Relaxed structures: P63/mmc Ti2AlC(0001) on R-3m RbSmO2(10-14)

14 cells of Ti2AlC(0001) on 4 of RbSmO2(10-14), with [5-4-10] along [20-2-1]; the film is strained by +2.2% and −4.6% in the plane and +0.9% along its normal. The learned potential PET-MAD placed the film on the substrate, for up to three pairs of terminations. DFT then relaxed up to 6 Å on each side of the interface, with the rest of the substrate held and the rest of the film rigid, and the same atoms of each slab alone.

The strained slab of P63/mmc Ti2AlC(0001) alone (28 Al, 28 C and 56 Ti atoms), relaxed in r2SCAN+rVV10:
112
Lattice="0 7.7012 0 -14.2881 0 0 0 0 25.6" pbc="T T F"
Ti -0.213 0.517 7.082
Ti -3.275 1.067 7.082
Ti -6.337 1.617 7.082
Ti -9.399 2.167 7.082
Ti -12.46 2.717 7.082
Ti -1.234 3.268 7.082
Ti -4.296 3.818 7.082
Ti -7.357 4.368 7.082
Ti -10.419 4.918 7.082
Ti -13.481 5.468 7.082
Ti -2.254 6.018 7.082
Ti -5.316 6.568 7.082
Ti -8.378 7.118 7.082
Ti -11.44 7.668 7.082
C -9.744 0.505 8.222
C -12.806 1.055 8.222
C -1.579 1.605 8.222
C -4.641 2.155 8.222
C -7.703 2.705 8.222
C -10.764 3.255 8.222
C -13.826 3.805 8.222
C -2.6 4.356 8.222
C -5.662 4.906 8.222
C -8.723 5.456 8.222
C -11.785 6.006 8.222
C -0.559 6.556 8.222
C -3.62 7.106 8.222
C -6.682 7.656 8.222
Ti -4.984 0.496 9.401
Ti -8.045 1.046 9.401
Ti -11.107 1.596 9.401
Ti -14.169 2.146 9.401
Ti -2.942 2.696 9.401
Ti -6.004 3.246 9.401
Ti -9.066 3.796 9.401
Ti -12.128 4.347 9.401
Ti -0.901 4.897 9.401
Ti -3.963 5.447 9.401
Ti -7.025 5.997 9.401
Ti -10.086 6.547 9.401
Ti -13.148 7.097 9.401
Ti -1.922 7.647 9.401
Al -0.248 0.441 11.678
Al -3.31 0.991 11.678
Al -6.371 1.541 11.678
Al -9.433 2.091 11.678
Al -12.495 2.641 11.678
Al -1.268 3.191 11.678
Al -4.33 3.741 11.678
Al -7.392 4.291 11.678
Al -10.454 4.841 11.678
Al -13.515 5.392 11.678
Al -2.289 5.942 11.678
Al -5.351 6.492 11.678
Al -8.413 7.042 11.678
Al -11.474 7.592 11.678
Ti -4.999 0.461 13.942
Ti -8.06 1.012 13.942
Ti -11.122 1.562 13.942
Ti -14.184 2.112 13.942
Ti -2.958 2.662 13.942
Ti -6.019 3.212 13.942
Ti -9.081 3.762 13.942
Ti -12.143 4.312 13.942
Ti -0.916 4.862 13.942
Ti -3.978 5.412 13.942
Ti -7.04 5.962 13.942
Ti -10.102 6.512 13.942
Ti -13.163 7.062 13.942
Ti -1.937 7.612 13.942
C -9.756 0.473 15.099
C -12.818 1.023 15.099
C -1.592 1.573 15.099
C -4.653 2.123 15.099
C -7.715 2.674 15.099
C -10.777 3.224 15.099
C -13.839 3.774 15.099
C -2.612 4.324 15.099
C -5.674 4.874 15.099
C -8.736 5.424 15.099
C -11.797 5.974 15.099
C -0.571 6.524 15.099
C -3.633 7.074 15.099
C -6.695 7.624 15.099
Ti -0.227 0.483 16.268
Ti -3.289 1.033 16.268
Ti -6.351 1.583 16.268
Ti -9.412 2.133 16.268
Ti -12.474 2.683 16.268
Ti -1.248 3.233 16.268
Ti -4.31 3.783 16.268
Ti -7.371 4.333 16.268
Ti -10.433 4.883 16.268
Ti -13.495 5.434 16.268
Ti -2.268 5.984 16.268
Ti -5.33 6.534 16.268
Ti -8.392 7.084 16.268
Ti -11.454 7.634 16.268
Al -4.965 0.516 18.515
Al -8.027 1.066 18.515
Al -11.089 1.616 18.515
Al -14.15 2.166 18.515
Al -2.924 2.716 18.515
Al -5.986 3.266 18.515
Al -9.047 3.816 18.515
Al -12.109 4.366 18.515
Al -0.883 4.916 18.515
Al -3.945 5.466 18.515
Al -7.006 6.016 18.515
Al -10.068 6.567 18.515
Al -13.13 7.117 18.515
Al -1.903 7.667 18.515

The interface (28 Al, 28 C, 56 O, 28 Rb, 28 Sm and 56 Ti atoms), relaxed in r2SCAN+rVV10:
224
Lattice="0 7.7012 0 -14.2881 0 0 0 0 44.8" pbc="T T F"
Rb -14.279 5.52 7.28
Rb -10.707 5.52 7.28
Rb -7.135 5.52 7.28
Rb -3.563 5.52 7.28
O -12.505 0.279 7.531
O -8.933 0.279 7.531
O -5.361 0.279 7.531
O -1.789 0.279 7.531
Sm -10.719 1.642 7.772
Sm -7.147 1.642 7.772
Sm -3.575 1.642 7.772
Sm -0.003 1.642 7.772
O -12.502 3.217 7.876
O -8.93 3.217 7.876
O -5.358 3.217 7.876
O -1.786 3.217 7.876
O -10.716 1.851 9.928
O -7.144 1.851 9.928
O -3.572 1.851 9.928
O 0 1.851 9.928
Sm -12.504 3.369 10.135
Sm -8.932 3.369 10.135
Sm -5.36 3.369 10.135
Sm -1.788 3.369 10.135
Rb -12.498 7.115 10.149
Rb -8.926 7.115 10.149
Rb -5.354 7.115 10.149
Rb -1.782 7.115 10.149
O -10.717 4.831 10.419
O -7.145 4.831 10.419
O -3.573 4.831 10.419
O -0.001 4.831 10.419
O -12.502 3.377 12.451
O -8.93 3.377 12.451
O -5.358 3.377 12.451
O -1.786 3.377 12.451
Rb -10.716 1.074 12.69
Rb -7.144 1.074 12.69
Rb -3.572 1.074 12.69
Rb 0 1.074 12.69
Sm -10.716 4.925 12.69
Sm -7.144 4.925 12.69
Sm -3.572 4.925 12.69
Sm 0 4.925 12.69
O -12.502 6.472 12.929
O -8.93 6.472 12.929
O -5.358 6.472 12.929
O -1.786 6.472 12.929
O -10.716 5.033 15.063
O -7.144 5.033 15.063
O -3.572 5.033 15.063
O 0 5.033 15.063
Rb -12.502 2.731 15.302
Rb -8.93 2.731 15.302
Rb -5.358 2.731 15.302
Rb -1.786 2.731 15.302
Sm -12.502 6.581 15.302
Sm -8.93 6.581 15.302
Sm -5.358 6.581 15.302
Sm -1.786 6.581 15.302
O -10.716 0.428 15.542
O -7.144 0.428 15.542
O -3.572 0.428 15.542
O 0 0.428 15.542
O -12.502 6.69 17.675
O -8.93 6.69 17.675
O -5.358 6.69 17.675
O -1.786 6.69 17.675
Sm -10.716 0.537 17.915
Sm -7.144 0.537 17.915
Sm -3.572 0.537 17.915
Sm 0 0.537 17.915
Rb -10.716 4.387 17.915
Rb -7.144 4.387 17.915
Rb -3.572 4.387 17.915
Rb 0 4.387 17.915
O -12.502 2.085 18.154
O -8.93 2.085 18.154
O -5.358 2.085 18.154
O -1.786 2.085 18.154
O -14.283 0.604 20.271
O -10.729 0.625 20.275
O -3.593 0.637 20.267
O -7.16 0.659 20.279
Sm -12.509 2.145 20.541
Sm -8.933 2.198 20.546
Sm -5.381 2.187 20.52
Sm -1.808 2.155 20.543
Rb -5.372 6.016 20.497
Rb -1.82 6.051 20.544
Rb -12.507 6.036 20.571
Rb -8.921 6.08 20.586
O -7.188 3.748 20.82
O -3.538 3.725 20.846
O -10.759 3.773 20.932
O -0.014 3.73 20.987
O -12.49 2.087 22.803
O -1.863 2.108 22.791
O -8.935 2.286 22.803
O -5.413 2.269 22.829
O -5.364 5.22 23.036
Sm -3.648 3.709 23.184
Sm -7.084 3.801 23.188
Rb -3.679 7.681 23.232
Rb -7.12 0.033 23.273
Sm -0.029 3.414 23.297
Sm -10.745 3.594 23.259
Rb -14.27 7.485 23.259
Rb -10.641 7.659 23.298
O -9.175 5.208 24.025
O -12.621 4.9 24.106
O -1.723 4.734 24.228
Al -12.63 5.077 25.927
Al -9.258 5.343 25.859
Al -1.611 4.653 26.039
Al -2.499 1.657 26.393
Al -13.747 2.163 26.385
Al -10.623 2.65 26.393
Al -7.474 3.206 26.448
Al -4.556 3.82 26.446
Al -6.485 6.037 26.446
Al -11.766 0.051 26.453
Al -8.611 0.549 26.467
Al -5.548 1.089 26.459
Al -3.628 6.674 26.498
Al -0.404 7.245 26.49
Ti -0.074 5.442 28.488
Ti -11.289 5.984 28.483
Ti -13.361 0.533 28.647
Ti -10.286 1.054 28.629
Ti -1.119 2.709 28.588
Ti -12.329 3.249 28.553
Ti -9.239 3.787 28.566
Ti -3.143 4.9 28.59
Ti -8.233 6.527 28.585
Ti -2.141 7.665 28.637
Ti -7.213 1.589 28.664
Ti -4.168 2.141 28.664
Ti -6.186 4.338 28.663
Ti -5.197 7.099 28.684
C -14.022 3.803 29.717
C -10.958 4.343 29.706
C -1.763 5.99 29.744
C -12.996 6.529 29.711
C -9.948 7.072 29.735
C -3.819 0.489 29.831
C -0.767 1.058 29.793
C -11.983 1.609 29.781
C -8.925 2.146 29.788
C -5.857 2.686 29.831
C -2.795 3.25 29.781
C -7.904 4.884 29.779
C -4.827 5.437 29.815
C -6.899 7.626 29.815
Ti -8.598 0.467 30.932
Ti -2.446 1.592 30.95
Ti -13.681 2.155 30.923
Ti -10.625 2.698 30.917
Ti -7.568 3.23 30.95
Ti -1.412 4.34 30.905
Ti -12.651 4.884 30.875
Ti -9.613 5.422 30.897
Ti -3.455 6.522 30.948
Ti -0.4 7.07 30.905
Ti -11.641 7.615 30.898
Ti -5.523 1.022 30.971
Ti -4.48 3.781 30.957
Ti -6.548 5.97 30.955
Al -13.312 0.433 33.215
Al -10.251 0.983 33.215
Al -7.189 1.533 33.215
Al -4.127 2.083 33.215
Al -1.066 2.633 33.215
Al -12.292 3.183 33.215
Al -9.23 3.733 33.215
Al -6.168 4.284 33.215
Al -3.107 4.834 33.215
Al -0.045 5.384 33.215
Al -11.271 5.934 33.215
Al -8.21 6.484 33.215
Al -5.148 7.034 33.215
Al -2.086 7.584 33.215
Ti -8.561 0.452 35.483
Ti -5.499 1.003 35.483
Ti -2.437 1.553 35.483
Ti -13.664 2.103 35.483
Ti -10.602 2.653 35.483
Ti -7.54 3.203 35.483
Ti -4.479 3.753 35.483
Ti -1.417 4.303 35.483
Ti -12.643 4.853 35.483
Ti -9.582 5.403 35.483
Ti -6.52 5.953 35.483
Ti -3.458 6.503 35.483
Ti -0.396 7.053 35.483
Ti -11.623 7.604 35.483
C -3.804 0.464 36.643
C -0.743 1.014 36.643
C -11.969 1.564 36.643
C -8.907 2.114 36.643
C -5.846 2.664 36.643
C -2.784 3.214 36.643
C -14.01 3.764 36.643
C -10.949 4.314 36.643
C -7.887 4.865 36.643
C -4.825 5.415 36.643
C -1.763 5.965 36.643
C -12.99 6.515 36.643
C -9.928 7.065 36.643
C -6.866 7.615 36.643
Ti -13.335 0.473 37.81
Ti -10.273 1.023 37.81
Ti -7.211 1.574 37.81
Ti -4.149 2.124 37.81
Ti -1.088 2.674 37.81
Ti -12.314 3.224 37.81
Ti -9.252 3.774 37.81
Ti -6.191 4.324 37.81
Ti -3.129 4.874 37.81
Ti -0.067 5.424 37.81
Ti -11.294 5.974 37.81
Ti -8.232 6.524 37.81
Ti -5.17 7.074 37.81
Ti -2.108 7.624 37.81

The strained slab of P63/mmc Ti2AlC(0001) alone (28 Al, 28 C and 56 Ti atoms), relaxed in r2SCAN+rVV10:
112
Lattice="0 7.7012 0 -14.2881 0 0 0 0 25.6" pbc="T T F"
Al -8.732 0.484 7.082
Al -5.671 1.034 7.082
Al -2.609 1.584 7.082
Al -13.835 2.134 7.082
Al -10.773 2.684 7.082
Al -7.712 3.235 7.082
Al -4.65 3.784 7.082
Al -1.588 4.335 7.082
Al -12.815 4.885 7.082
Al -9.753 5.435 7.082
Al -6.691 5.985 7.082
Al -3.63 6.535 7.082
Al -0.568 7.085 7.082
Al -11.794 7.635 7.082
Ti -13.482 0.449 9.316
Ti -10.42 0.999 9.316
Ti -7.358 1.549 9.316
Ti -4.296 2.099 9.316
Ti -1.234 2.649 9.316
Ti -12.461 3.199 9.316
Ti -9.399 3.749 9.316
Ti -6.337 4.299 9.316
Ti -3.276 4.849 9.316
Ti -0.214 5.399 9.316
Ti -11.44 5.949 9.316
Ti -8.379 6.5 9.316
Ti -5.317 7.05 9.316
Ti -2.255 7.6 9.316
C -3.953 0.442 10.489
C -0.891 0.992 10.489
C -12.118 1.542 10.489
C -9.056 2.092 10.489
C -5.994 2.643 10.489
C -2.932 3.193 10.489
C -14.159 3.743 10.489
C -11.097 4.293 10.489
C -8.035 4.843 10.489
C -4.973 5.393 10.489
C -1.912 5.943 10.489
C -13.138 6.493 10.489
C -10.076 7.043 10.489
C -7.015 7.593 10.489
Ti -8.711 0.432 11.639
Ti -5.649 0.982 11.639
Ti -2.587 1.532 11.639
Ti -13.814 2.082 11.639
Ti -10.752 2.632 11.639
Ti -7.69 3.182 11.639
Ti -4.629 3.732 11.639
Ti -1.567 4.282 11.639
Ti -12.793 4.833 11.639
Ti -9.731 5.383 11.639
Ti -6.67 5.933 11.639
Ti -3.608 6.483 11.639
Ti -0.546 7.033 11.639
Ti -11.773 7.583 11.639
Al -13.453 0.395 13.923
Al -10.391 0.945 13.923
Al -7.33 1.495 13.923
Al -4.268 2.046 13.923
Al -1.206 2.596 13.923
Al -12.433 3.146 13.923
Al -9.371 3.696 13.923
Al -6.309 4.246 13.923
Al -3.247 4.796 13.923
Al -0.186 5.346 13.923
Al -11.412 5.896 13.923
Al -8.35 6.446 13.923
Al -5.288 6.996 13.923
Al -2.227 7.546 13.923
Ti -8.701 0.415 16.191
Ti -5.64 0.965 16.191
Ti -2.578 1.515 16.191
Ti -13.804 2.065 16.191
Ti -10.743 2.615 16.191
Ti -7.681 3.165 16.191
Ti -4.619 3.715 16.191
Ti -1.557 4.265 16.191
Ti -12.784 4.816 16.191
Ti -9.722 5.366 16.191
Ti -6.66 5.916 16.191
Ti -3.599 6.466 16.191
Ti -0.537 7.016 16.191
Ti -11.763 7.566 16.191
C -3.945 0.426 17.35
C -0.883 0.976 17.35
C -12.11 1.526 17.35
C -9.048 2.076 17.35
C -5.986 2.627 17.35
C -2.925 3.177 17.35
C -14.151 3.727 17.35
C -11.089 4.277 17.35
C -8.027 4.827 17.35
C -4.966 5.377 17.35
C -1.904 5.927 17.35
C -13.13 6.477 17.35
C -10.069 7.027 17.35
C -7.007 7.577 17.35
Ti -13.475 0.436 18.517
Ti -10.414 0.986 18.517
Ti -7.352 1.536 18.517
Ti -4.29 2.086 18.517
Ti -1.228 2.636 18.517
Ti -12.455 3.186 18.517
Ti -9.393 3.736 18.517
Ti -6.331 4.286 18.517
Ti -3.27 4.836 18.517
Ti -0.208 5.386 18.517
Ti -11.434 5.937 18.517
Ti -8.372 6.487 18.517
Ti -5.311 7.037 18.517
Ti -2.249 7.587 18.517
